Relaxed surfaces of Mg2Sn3Se8 (P213)

Miller indices refer to the conventional cell with roughly a = 11.1 Å. A slab's termination, or an adsorbate's site, needn't be the most stable one. Unless it was free, the lattice is the bulk crystal's, which may come from another functional.

A (100) slab (8 Mg, 32 Se and 12 Sn atoms), relaxed in r2SCAN+rVV10:
52
Lattice="11.0448 0 0 0 11.0448 0 0 0 22.8302" pbc="T T F"
Se 7.056 1.572 6.915
Se 1.567 6.997 6.899
Se 9.54 4.061 7.04
Se 4.071 9.561 7.017
Se 6.733 6.744 7.17
Se 1.258 1.384 7.32
Se 9.685 9.819 7.259
Se 4.194 4.161 7.379
Mg 1.449 9.626 7.504
Sn 9.655 1.444 7.616
Sn 6.906 4.146 7.646
Sn 4.08 7.004 7.63
Mg 5.549 0.019 8.454
Mg 0.129 5.569 8.469
Sn 9.737 9.659 9.903
Sn 1.378 1.269 9.983
Mg 6.858 6.839 9.952
Se 9.592 6.965 10.047
Se 7.007 9.566 10.041
Se 4.075 1.438 10.12
Se 1.475 4.029 10.137
Sn 4.228 4.183 10.064
Se 9.684 1.362 10.204
Se 6.896 4.109 10.21
Se 4.141 6.848 10.195
Se 1.34 9.677 10.154
Se 6.904 1.325 12.635
Se 1.361 6.884 12.626
Se 4.148 9.632 12.621
Se 9.705 4.155 12.677
Se 6.969 6.96 12.71
Se 9.569 9.551 12.693
Se 1.453 1.443 12.783
Se 4.038 4.043 12.789
Sn 9.666 6.791 12.847
Sn 6.816 9.705 12.766
Mg 4.187 1.317 12.878
Sn 1.308 4.137 12.928
Mg 10.916 0.046 14.361
Mg 5.496 5.541 14.376
Sn 6.965 1.481 15.2
Sn 1.39 6.966 15.214
Sn 4.139 9.669 15.184
Mg 9.595 4.104 15.326
Se 9.787 6.907 15.511
Se 6.85 9.683 15.451
Se 1.359 4.296 15.571
Se 4.312 1.222 15.66
Se 6.974 4.038 15.813
Se 1.504 9.583 15.79
Se 9.478 1.475 15.931
Se 3.988 7.095 15.915
